Relaxed structures from a DFT study of interstitial Ti in GaAs (F-43m)

They can include metastable forms and reference structures, such as a clean host or a free molecule. Learned potentials proposed many of the starting structures, and made any amorphous part.

A periodic cell (As128Ga128Ti, charge +1, net moment 3 μB), relaxed in DD-r2SCAN (8.6% exact exchange):
257
Lattice="-11.3151 11.3151 11.3151 11.3151 -11.3151 11.3151 11.3151 11.3151 -11.3151" pbc="T T T"
Ga 8.49 11.317 -8.488
As 9.901 9.903 -7.073
As 7.082 12.727 -7.061
Ga 11.3 5.672 -5.664
Ga 8.477 8.496 -5.667
Ga 5.655 11.317 -5.654
As 9.893 7.08 -4.251
As 7.066 4.246 -4.242
As 4.241 7.07 -4.24
As 7.07 9.903 -4.242
As 4.242 12.73 -4.241
As 4.241 18.385 -4.241
Ga 14.244 5.758 -2.928
Ga 5.652 2.829 -2.828
Ga 2.826 5.657 -2.828
Ga 8.479 5.672 -2.843
Ga 5.652 8.489 -2.832
Ga 11.3 8.493 -2.843
Ga 2.827 11.315 -2.828
Ga 8.483 11.321 -2.832
Ga 5.657 14.146 -2.828
Ga 2.828 16.972 -2.826
As 1.414 1.415 -1.414
As 7.066 1.415 -1.412
As 18.393 1.415 -1.416
As 4.241 4.243 -1.414
As 9.878 4.243 -1.414
Ti 12.729 4.243 -1.414
As 15.581 4.243 -1.414
As 1.414 7.072 -1.414
As 7.066 7.072 -1.416
As 12.729 7.095 -1.414
As 4.241 9.902 -1.415
As 9.901 9.907 -1.416
As 1.414 12.73 -1.414
As 7.071 12.731 -1.415
As 4.243 15.558 -1.414
As 1.414 18.387 -1.414
Ga 0 0 -0.002
Ga 5.652 -0.003 0.004
Ga 11.3 -0.007 0.015
Ga 2.826 2.83 -0.001
Ga 8.479 2.814 0.015
Ga 0.002 5.657 -0.001
Ga 5.652 5.657 0
Ga 2.828 8.486 -0.001
Ga 8.459 8.514 -0.017
Ga 0.002 11.315 0
Ga 5.651 11.321 -0.004
Ga 2.828 14.145 -0.002
Ga 0.001 16.972 -0.002
Ga 14.244 2.729 0.101
Ga 11.215 5.758 0.101
As 1.413 -1.413 1.413
As -1.413 1.415 1.414
As 4.241 1.417 1.412
As 9.893 1.407 1.423
As 1.414 4.243 1.414
As 7.066 4.241 1.414
As 12.729 4.243 1.438
As -1.412 7.07 1.412
As 4.241 7.071 1.414
As 1.415 9.9 1.413
As 7.061 9.911 1.417
As -1.414 12.73 1.413
As 4.241 12.732 1.413
As 1.414 15.558 1.413
As -1.412 18.385 1.413
As 15.62 1.352 1.477
As 9.838 7.134 1.477
Ga 2.824 0.006 2.823
Ga 8.477 -0.009 2.839
Ga 0 2.831 2.829
Ga 5.652 2.826 2.832
Ga 11.3 2.814 2.836
Ga -2.823 5.661 2.832
Ga 2.828 5.656 2.829
Ga 14.158 5.672 2.836
Ga 0.004 8.48 2.823
Ga 5.654 8.484 2.827
Ga -2.827 11.317 2.826
Ga 2.832 11.312 2.824
Ga 8.488 11.319 2.827
Ga 0 14.144 2.824
Ga 5.66 14.141 2.824
Ga 2.828 16.972 2.824
Ga -0.003 19.804 2.824
Ga 14.126 -0.027 2.856
Ga 17 2.846 2.856
Ga 8.459 5.64 2.856
Ga 11.332 8.513 2.856
As 12.729 -4.245 4.244
As 4.246 -1.404 4.233
As 9.901 -1.416 4.245
As 1.413 1.416 4.243
As 7.07 1.415 4.246
As 12.727 1.415 4.25
As -1.413 4.244 4.244
As 4.241 4.242 4.244
As 9.901 4.241 4.25
As 15.558 4.246 4.25
As -4.241 7.071 4.245
As 1.415 7.07 4.243
As 12.732 7.072 4.25
As -1.417 9.89 4.233
As 4.242 9.899 4.242
As 1.417 12.73 4.238
As 7.074 12.73 4.242
As -1.414 15.561 4.238
As 4.243 15.556 4.238
As 1.412 18.387 4.238
As 15.561 -1.425 4.254
As 7.061 7.075 4.254
As 9.898 9.911 4.254
Ga 2.811 -2.802 5.631
Ga 0.017 11.288 5.631
Ga 5.667 11.306 5.648
Ga -2.856 14.161 5.631
Ga 11.315 -5.659 5.658
Ga 16.967 -5.654 5.655
Ga 8.49 -2.831 5.66
Ga 14.14 -2.835 5.664
Ga -0.003 0.006 5.655
Ga 5.655 0.004 5.66
Ga 11.312 -0.003 5.664
Ga -2.823 2.833 5.664
Ga 2.827 2.829 5.658
Ga 8.483 2.826 5.664
Ga 14.144 2.829 5.663
Ga -5.655 5.661 5.663
Ga 0.002 5.657 5.658
Ga 5.651 5.654 5.664
Ga 11.315 5.657 5.663
Ga -2.827 8.483 5.66
Ga 2.832 8.481 5.655
Ga 8.488 8.484 5.661
Ga -5.661 11.317 5.66
Ga 2.843 14.129 5.651
As 4.305 -4.181 7.01
As -1.477 12.667 7.01
As 1.414 15.558 7.05
As 7.078 -7.074 7.073
As 12.729 -7.072 7.073
As 9.902 -4.244 7.073
As 1.412 -1.408 7.073
As 7.082 -1.404 7.07
As 12.729 -1.415 7.074
As -1.412 1.417 7.075
As 4.242 1.416 7.073
As 9.903 1.417 7.074
As -4.242 4.244 7.074
As 1.414 4.243 7.073
As 7.071 4.243 7.074
As 12.729 4.243 7.074
As -1.414 7.07 7.073
As 4.241 7.07 7.075
As 9.901 7.071 7.074
As -4.254 9.89 7.069
As 1.417 9.895 7.073
As 7.074 9.899 7.073
As -7.074 12.73 7.073
As 4.251 12.722 7.064
Ga -0.1 14.044 8.386
Ga 11.317 -8.485 8.488
Ga 8.492 -5.658 8.487
Ga 5.684 -2.802 8.504
Ga 11.315 -2.829 8.489
Ga 2.828 0.006 8.487
Ga 8.492 0.006 8.491
Ga 0.001 2.831 8.488
Ga 5.657 2.829 8.489
Ga 11.316 2.83 8.489
Ga -2.829 5.657 8.489
Ga 2.828 5.656 8.488
Ga 8.486 5.656 8.487
Ga -5.664 8.48 8.491
Ga 0 8.481 8.487
Ga 5.66 8.481 8.483
Ga 11.317 8.486 8.487
Ga -8.487 11.315 8.488
Ga -2.856 11.288 8.504
Ga 2.843 11.308 8.472
Ga 8.492 11.312 8.483
Ga 5.665 14.129 8.472
As 9.902 -7.072 9.901
As 7.078 -4.243 9.904
As 4.243 -1.408 9.904
As 9.902 -1.413 9.902
As 1.414 1.416 9.901
As 7.073 1.416 9.902
As -1.414 4.243 9.901
As 4.243 4.243 9.901
As 9.901 4.243 9.901
As -4.244 7.07 9.902
As 1.414 7.07 9.901
As 7.073 7.07 9.9
As -7.074 9.9 9.902
As -1.414 9.895 9.903
As 4.243 9.895 9.899
As 9.902 9.9 9.9
As 1.414 12.707 9.901
Ga 8.492 -8.486 11.315
Ga 5.665 -5.643 11.33
Ga 2.843 -2.822 11.33
Ga 8.492 -2.826 11.319
Ga 0 0.006 11.315
Ga 5.66 0.006 11.319
Ga -2.829 2.829 11.313
Ga 2.828 2.831 11.315
Ga 8.486 2.831 11.315
Ga -5.658 5.656 11.315
Ga 0.001 5.656 11.314
Ga 5.657 5.657 11.314
Ga -8.488 8.486 11.315
Ga -2.832 8.481 11.319
Ga 2.828 8.481 11.315
Ga 8.492 8.48 11.311
Ga 5.685 11.288 11.298
As 7.078 -7.069 12.73
As 4.251 -4.235 12.738
As 1.417 -1.408 12.73
As 7.074 -1.412 12.729
As -1.414 1.416 12.729
As 4.241 1.417 12.727
As -4.242 4.243 12.728
As 1.414 4.243 12.729
As 7.071 4.244 12.728
As -7.073 7.071 12.728
As -1.412 7.07 12.727
As 4.242 7.07 12.729
As -4.245 9.899 12.729
As 1.412 9.895 12.73
As 7.082 9.89 12.732
Ga 2.832 0.006 14.147
Ga 0.002 2.829 14.144
Ga 5.651 2.833 14.138
Ga -2.823 5.654 14.138
Ga 2.827 5.657 14.144
Ga 8.483 5.661 14.139
Ga -5.66 8.484 14.141
Ga -0.003 8.481 14.147
Ga 5.655 8.483 14.142
Ga 5.667 -2.819 14.154
As 7.061 1.412 15.548
As -4.233 7.075 15.548
As 4.242 -1.412 15.56
As 1.415 1.416 15.559
As -1.413 4.243 15.558
As 4.241 4.244 15.558
As 7.07 7.071 15.557
Ga -5.631 5.64 16.946
Ga 2.832 -2.826 16.978
Ga 0.004 0.006 16.979
Ga -2.823 2.826 16.97
Ga 2.828 2.831 16.973
As 1.415 -1.413 18.389
As -1.412 1.417 18.39

A periodic cell (As128Ga128Ti, charge +2, net moment 2 μB), relaxed in r2SCAN:
257
Lattice="-11.3357 11.3357 11.3357 11.3357 -11.3357 11.3357 11.3357 11.3357 -11.3357" pbc="T T T"
Ga 8.483 11.307 -8.472
As 7.083 7.083 -7.084
As 9.922 9.909 -7.075
As 7.085 12.754 -7.077
Ga 11.325 5.675 -5.673
Ga 8.494 8.498 -5.663
Ga 5.662 11.333 -5.659
As 7.084 4.25 -4.252
As 12.741 4.252 -4.251
As 15.571 7.097 -4.262
As 4.253 7.084 -4.249
As 9.913 7.085 -4.25
As 7.083 9.919 -4.249
As 4.256 12.759 -4.248
Ga 14.145 5.695 -2.86
Ga 5.67 2.835 -2.833
Ga 11.323 2.835 -2.833
Ga 2.843 5.668 -2.833
Ga 8.496 5.669 -2.835
Ga 5.667 8.503 -2.83
Ga 11.325 8.507 -2.84
Ga 2.845 11.347 -2.827
Ga 8.498 11.336 -2.832
Ga 5.669 14.172 -2.829
Ga 2.833 17.001 -2.832
As 1.418 1.424 -1.419
As 7.083 1.417 -1.416
As 12.744 1.418 -1.418
As 4.254 4.252 -1.417
As 9.913 4.253 -1.418
As 15.557 4.253 -1.418
As 1.42 7.081 -1.415
As 7.084 7.086 -1.416
As 12.741 7.086 -1.417
As 4.25 9.919 -1.415
As 9.916 9.92 -1.417
As 1.416 12.753 -1.415
As 7.084 12.753 -1.416
As 4.25 15.586 -1.416
As 1.417 18.419 -1.417
Ga 5.666 0 -0.002
Ga 11.327 -0.003 0.005
Ga 16.976 -0.019 0.027
Ga 2.842 2.836 -0.001
Ga 8.496 2.837 -0.002
Ga 14.149 2.807 0.027
Ga 0.001 5.687 0.018
Ga 5.671 5.668 0
Ga 11.323 5.668 -0.001
Ga 2.839 8.504 0.007
Ga 8.5 8.504 -0.001
Ga 0.001 11.342 0.007
Ga 5.669 11.336 0.001
Ga 2.833 14.172 0.001
Ga 0.001 17.003 -0.001
Ga 19.913 2.709 0.125
Ga 16.877 5.744 0.126
As 7.082 -1.417 1.417
As 4.251 1.419 1.416
As 9.915 1.423 1.412
As 15.572 1.403 1.431
As 1.418 4.254 1.411
As 7.083 4.251 1.418
As 12.744 4.252 1.417
As -1.406 7.097 1.432
As 4.253 7.083 1.415
As 9.914 7.084 1.417
As 1.419 9.922 1.417
As 7.085 9.921 1.419
As 4.252 12.754 1.416
As 1.418 15.588 1.419
As -1.419 18.417 1.417
As -1.344 1.353 1.482
Ga 2.836 0.005 2.83
Ga 8.494 0.012 2.823
Ga 5.666 2.836 2.835
Ga 11.327 2.83 2.837
Ga 2.837 5.675 2.835
Ga 8.5 5.665 2.834
Ga 5.673 8.497 2.828
Ga 11.331 8.498 2.829
Ga -2.828 11.34 2.834
Ga 2.837 11.34 2.831
Ga 8.508 11.336 2.83
Ga -0.006 14.176 2.828
Ga 5.669 14.172 2.825
Ga 2.833 17.011 2.83
Ga -0.005 19.834 2.829
Ga 14.151 -0.017 2.852
Ga 16.976 2.807 2.854
Ga 0.032 2.858 2.866
Ga -2.808 5.695 2.858
Ga 14.14 5.65 2.863
Ga 0.015 8.518 2.851
As 4.25 -1.413 4.248
As 9.924 -1.397 4.232
As 4.248 4.253 4.249
As 4.247 9.908 4.24
As 9.917 9.915 4.248
As -4.25 12.751 4.249
As 1.405 12.75 4.24
As 7.086 12.759 4.249
As 4.256 15.589 4.249
As 1.412 18.42 4.248
As 15.588 -1.419 4.254
As 1.427 1.415 4.262
As 7.082 1.418 4.251
As 12.749 1.42 4.254
As -1.417 4.252 4.262
As 9.916 4.25 4.251
As 15.586 4.252 4.259
As -4.251 7.086 4.262
As 1.42 7.085 4.255
As 7.084 7.083 4.25
As 12.742 7.089 4.261
As -1.418 9.923 4.255
As -1.42 15.587 4.25
Ga 8.476 -2.787 5.622
Ga 5.69 11.304 5.635
Ga 2.801 14.193 5.635
Ga 5.649 -5.648 5.666
Ga 2.816 -2.817 5.652
Ga 14.176 -2.837 5.672
Ga -0.005 0.005 5.671
Ga 5.66 0.006 5.666
Ga 11.331 0.007 5.672
Ga -2.835 2.835 5.68
Ga 2.839 2.84 5.674
Ga 8.498 2.835 5.668
Ga 14.165 2.83 5.676
Ga -5.668 5.668 5.68
Ga 0.004 5.675 5.678
Ga 5.668 5.667 5.667
Ga 11.33 5.662 5.673
Ga -2.828 8.507 5.678
Ga 2.838 8.499 5.672
Ga 8.507 8.492 5.663
Ga -5.663 11.342 5.674
Ga -0.004 11.341 5.672
Ga -2.836 14.171 5.667
Ga -5.668 17.001 5.668
As 10.024 -4.145 6.979
As 4.185 12.689 7.012
As 7.101 -7.067 7.106
As 12.756 -7.086 7.089
As 1.412 -1.413 7.085
As 7.082 -1.413 7.089
As 12.771 -1.397 7.079
As -1.419 1.418 7.089
As 4.253 1.421 7.087
As 9.917 1.421 7.086
As -4.25 4.253 7.09
As 1.417 4.251 7.087
As 7.083 4.251 7.084
As 12.751 4.25 7.087
As -7.085 7.084 7.089
As -1.418 7.085 7.09
As 4.251 7.082 7.086
As 9.917 7.081 7.086
As -4.252 9.92 7.087
As 1.406 9.909 7.081
As 7.085 9.909 7.084
As 9.929 12.738 7.073
As -7.082 12.756 7.087
As -1.421 12.754 7.086
Ga 8.659 -5.511 8.343
Ga 5.543 14.046 8.425
Ga 5.649 -2.833 8.483
Ga 11.381 -2.787 8.527
Ga 2.833 0.005 8.495
Ga 8.5 0.01 8.503
Ga 0.001 2.835 8.503
Ga 5.668 2.838 8.502
Ga 11.335 2.835 8.505
Ga -2.834 5.669 8.507
Ga 2.833 5.667 8.505
Ga 8.502 5.664 8.501
Ga -5.668 8.504 8.503
Ga -0.005 8.498 8.509
Ga 5.668 8.49 8.503
Ga 11.34 8.492 8.495
Ga -2.836 11.336 8.505
Ga 2.804 11.307 8.52
Ga 8.528 11.313 8.475
Ti 7.103 -7.065 9.9
As 9.896 -7.067 9.901
As 7.102 -4.273 9.901
As 4.257 -1.415 9.917
As 9.913 -1.413 9.92
As 1.418 1.416 9.918
As 7.084 1.421 9.919
As -1.417 4.25 9.919
As 4.25 4.25 9.919
As 9.919 4.251 9.92
As -4.253 7.086 9.919
As 1.416 7.083 9.92
As 7.085 7.08 9.917
As -7.087 9.921 9.918
As -1.42 9.919 9.92
As 4.251 9.911 9.918
As 9.919 9.909 9.918
As 7.085 12.724 9.918
Ga 2.801 -2.801 11.313
Ga -0.006 0.006 11.33
Ga 5.669 0.009 11.334
Ga -2.835 2.835 11.332
Ga 2.833 2.833 11.334
Ga 8.5 2.838 11.335
Ga -5.668 5.668 11.332
Ga 0 5.665 11.336
Ga 5.669 5.663 11.334
Ga -8.497 8.497 11.33
Ga -2.838 8.503 11.336
Ga 2.83 8.494 11.34
Ga 8.5 8.49 11.335
Ga -11.304 11.304 11.313
Ga 8.52 -2.833 11.354
As 7.086 -1.414 12.746
As -1.42 1.42 12.75
As -4.251 4.252 12.749
As -7.083 7.083 12.75
As -1.419 7.084 12.75
As 4.256 7.083 12.747
As 7.085 -7.083 12.782
As 4.185 -4.177 12.818
As 1.405 -1.406 12.756
As 4.252 1.419 12.751
As 9.916 1.421 12.75
As 1.416 4.249 12.752
As 7.084 4.25 12.753
As -9.909 9.908 12.756
As 1.413 9.916 12.75
As 7.085 9.911 12.752
Ga 5.69 -2.801 14.202
Ga 2.838 0.004 14.165
Ga 0.001 2.828 14.164
Ga 5.669 2.833 14.17
Ga -2.835 5.668 14.16
Ga 2.845 5.661 14.158
Ga 8.498 5.667 14.17
Ga -5.675 8.504 14.164
Ga -0.004 8.499 14.163
Ga 5.662 8.494 14.173
As 4.247 -1.406 15.598
As 1.419 1.417 15.584
As -1.422 4.25 15.583
As 4.25 4.249 15.587
As -4.253 7.081 15.583
As 1.436 7.091 15.567
Ga 2.838 -2.838 17.007
Ga 0.016 -0.017 16.987
Ga -2.815 2.816 17.002
Ga 2.839 2.828 17.002
Ga 0.045 5.643 16.957
As 1.42 -1.42 18.421
Ga 2.837 0 19.831
Ga 0 2.816 19.818

A periodic cell (As128Ga128Ti, charge +1, net moment 3 μB), relaxed in r2SCAN:
257
Lattice="-11.3357 11.3357 11.3357 11.3357 -11.3357 11.3357 11.3357 11.3357 -11.3357" pbc="T T T"
Ga 8.505 11.338 -8.504
As 9.919 9.921 -7.087
As 7.095 12.75 -7.074
Ga 11.321 5.683 -5.674
Ga 8.492 8.512 -5.677
Ga 5.665 11.338 -5.664
As 7.078 4.254 -4.25
As 9.91 7.093 -4.259
As 4.248 7.083 -4.248
As 7.083 9.921 -4.25
As 4.25 12.753 -4.249
As 4.249 18.418 -4.248
Ga 14.269 5.768 -2.933
Ga 5.662 2.834 -2.833
Ga 2.832 5.667 -2.833
Ga 8.495 5.683 -2.848
Ga 5.662 8.505 -2.837
Ga 11.321 8.509 -2.848
Ga 2.832 11.336 -2.833
Ga 8.499 11.341 -2.837
Ga 5.667 14.172 -2.833
Ga 2.833 17.003 -2.831
As 1.417 1.417 -1.417
As 7.078 1.417 -1.414
As 18.427 1.417 -1.419
As 4.249 4.251 -1.417
As 9.896 4.251 -1.417
Ti 12.752 4.251 -1.416
As 15.609 4.251 -1.417
As 1.417 7.085 -1.417
As 7.078 7.084 -1.419
As 12.752 7.107 -1.416
As 4.249 9.92 -1.417
As 9.919 9.925 -1.419
As 1.417 12.753 -1.417
As 7.084 12.754 -1.417
As 4.25 15.587 -1.417
As 1.417 18.42 -1.417
Ga 0 0 -0.002
Ga 5.662 -0.003 0.004
Ga 11.321 -0.007 0.015
Ga 2.832 2.835 -0.001
Ga 8.495 2.819 0.015
Ga 0.002 5.667 -0.001
Ga 5.662 5.668 0
Ga 2.833 8.502 -0.002
Ga 8.475 8.529 -0.018
Ga 0.002 11.336 0
Ga 5.662 11.342 -0.004
Ga 2.833 14.171 -0.002
Ga 0.001 17.003 -0.002
Ga 2.832 19.837 0
Ga 14.269 2.734 0.1
Ga 11.236 5.768 0.1
As 1.416 -1.416 1.416
As -1.415 1.418 1.417
As 4.248 1.419 1.415
As 9.91 1.409 1.426
As 7.078 4.248 1.417
As 1.417 4.251 1.417
As 12.752 4.251 1.44
As -1.415 7.083 1.415
As 4.249 7.084 1.417
As 1.418 9.918 1.416
As 7.074 9.929 1.42
As -1.416 12.753 1.415
As 4.249 12.755 1.415
As 1.417 15.587 1.416
As -1.415 18.418 1.415
As 15.648 1.355 1.479
As 9.857 7.147 1.479
Ga 2.83 0.006 2.828
Ga 8.492 -0.01 2.844
Ga 0 2.836 2.834
Ga 5.662 2.83 2.837
Ga 11.321 2.819 2.841
Ga -2.828 5.671 2.837
Ga 2.833 5.666 2.834
Ga 14.184 5.683 2.841
Ga 0.004 8.496 2.828
Ga 5.664 8.5 2.832
Ga -2.832 11.338 2.831
Ga 2.837 11.333 2.829
Ga 8.504 11.339 2.832
Ga 0 14.17 2.829
Ga 5.67 14.166 2.829
Ga 2.834 17.003 2.829
Ga -0.004 19.84 2.829
Ga 14.151 -0.027 2.861
Ga 17.03 2.852 2.861
Ga 8.475 5.65 2.861
Ga 11.353 8.529 2.861
As 4.253 -1.407 4.241
As -1.42 9.909 4.241
As 4.25 9.917 4.249
As 1.419 12.753 4.245
As 7.087 12.753 4.249
As -1.417 15.589 4.245
As 4.25 15.584 4.245
As 1.414 18.42 4.245
As 12.752 -4.252 4.252
As 9.919 -1.419 4.253
As 15.589 -1.427 4.262
As 1.416 1.419 4.25
As 7.082 1.418 4.253
As 12.75 1.417 4.257
As 9.919 4.248 4.257
As -1.416 4.252 4.252
As 4.249 4.25 4.252
As 15.586 4.254 4.257
As -4.249 7.084 4.253
As 1.418 7.083 4.25
As 7.074 7.087 4.262
As 12.755 7.084 4.257
As 9.916 9.929 4.262
Ga 2.816 -2.807 5.641
Ga 0.018 11.309 5.641
Ga -2.861 14.188 5.641
Ga 11.336 -5.67 5.668
Ga 16.998 -5.664 5.665
Ga 8.505 -2.836 5.671
Ga 14.165 -2.84 5.674
Ga -0.004 0.006 5.665
Ga 5.665 0.003 5.671
Ga 11.332 -0.003 5.674
Ga -2.828 2.838 5.674
Ga 2.832 2.834 5.668
Ga 8.499 2.831 5.674
Ga 14.169 2.834 5.674
Ga -5.665 5.671 5.674
Ga 0.002 5.668 5.668
Ga 5.662 5.664 5.674
Ga 11.336 5.668 5.674
Ga -2.832 8.499 5.671
Ga 2.837 8.496 5.665
Ga 8.504 8.499 5.672
Ga -5.671 11.338 5.671
Ga 5.677 11.326 5.658
Ga 2.848 14.155 5.661
As 4.312 -4.189 7.023
As -1.479 12.691 7.023
As 7.091 -7.087 7.086
As 12.752 -7.085 7.085
As 9.92 -4.252 7.086
As 1.414 -1.411 7.086
As 7.095 -1.407 7.083
As 12.752 -1.418 7.087
As -1.415 1.419 7.087
As 4.25 1.419 7.086
As 9.921 1.419 7.088
As -4.25 4.252 7.087
As 1.417 4.251 7.085
As 7.084 4.25 7.087
As 12.752 4.251 7.087
As -1.416 7.083 7.086
As 4.249 7.083 7.087
As 9.919 7.084 7.087
As -4.261 9.909 7.083
As 1.419 9.913 7.086
As 7.087 9.917 7.086
As 4.259 12.744 7.077
As -7.087 12.753 7.086
As 1.417 15.587 7.063
Ga -0.1 14.07 8.402
Ga 11.338 -8.501 8.503
Ga 8.507 -5.668 8.502
Ga 5.695 -2.807 8.52
Ga 11.336 -2.834 8.504
Ga 2.834 0.006 8.502
Ga 8.507 0.006 8.506
Ga 0.001 2.836 8.503
Ga 5.667 2.834 8.504
Ga 11.336 2.835 8.504
Ga -2.834 5.668 8.504
Ga 2.833 5.666 8.503
Ga 8.502 5.666 8.502
Ga -5.674 8.496 8.506
Ga 0 8.496 8.502
Ga 5.67 8.496 8.499
Ga 11.337 8.502 8.502
Ga -8.502 11.336 8.504
Ga -2.861 11.309 8.52
Ga 2.848 11.329 8.487
Ga 8.507 11.333 8.499
Ga 5.675 14.155 8.487
As 9.92 -7.085 9.919
As 7.091 -4.251 9.922
As 4.25 -1.411 9.922
As 9.92 -1.416 9.92
As 1.417 1.419 9.919
As 7.085 1.419 9.92
As -1.417 4.251 9.919
As 4.25 4.251 9.919
As 9.919 4.251 9.919
As -4.252 7.083 9.92
As 1.417 7.083 9.919
As 7.085 7.083 9.918
As -7.087 9.918 9.92
As -1.417 9.913 9.922
As 4.25 9.913 9.916
As 9.92 9.918 9.918
As 1.417 12.73 9.919
Ga 8.507 -8.501 11.336
Ga 8.507 -2.831 11.34
Ga 0 0.006 11.336
Ga 5.67 0.006 11.34
Ga -2.834 2.834 11.334
Ga 2.833 2.836 11.335
Ga 8.502 2.836 11.336
Ga -5.668 5.666 11.336
Ga 0.001 5.666 11.335
Ga 5.667 5.668 11.334
Ga -2.837 8.496 11.34
Ga 2.834 8.496 11.336
Ga 8.507 8.496 11.332
Ga 5.695 11.309 11.318
Ga 5.675 -5.653 11.351
Ga 2.848 -2.827 11.351
As 7.091 -7.082 12.753
As 4.259 -4.243 12.761
As 1.419 -1.411 12.753
As 7.087 -1.415 12.752
As -1.416 1.419 12.752
As 4.249 1.419 12.751
As -4.25 4.25 12.751
As 1.417 4.251 12.753
As 7.084 4.252 12.751
As -7.086 7.084 12.751
As -1.415 7.083 12.751
As 4.25 7.083 12.752
As -4.253 9.917 12.752
As 1.414 9.913 12.753
As 7.095 9.908 12.756
Ga 5.677 -2.824 14.18
Ga 2.837 0.006 14.173
Ga 0.002 2.834 14.17
Ga 5.662 2.838 14.164
Ga -2.828 5.664 14.164
Ga 2.832 5.668 14.17
Ga 8.499 5.671 14.164
Ga -5.67 8.499 14.167
Ga -0.004 8.496 14.173
Ga 5.665 8.499 14.168
As 4.25 -1.415 15.589
As 1.418 1.419 15.588
As 7.074 1.415 15.577
As -1.416 4.25 15.586
As 4.249 4.252 15.586
As -4.241 7.087 15.577
As 7.083 7.084 15.585
Ga 2.837 -2.831 17.01
Ga 0.004 0.006 17.01
Ga -2.828 2.831 17.001
Ga 2.833 2.836 17.004
Ga -5.641 5.65 16.977
As 1.418 -1.416 18.422
As -1.415 1.419 18.423
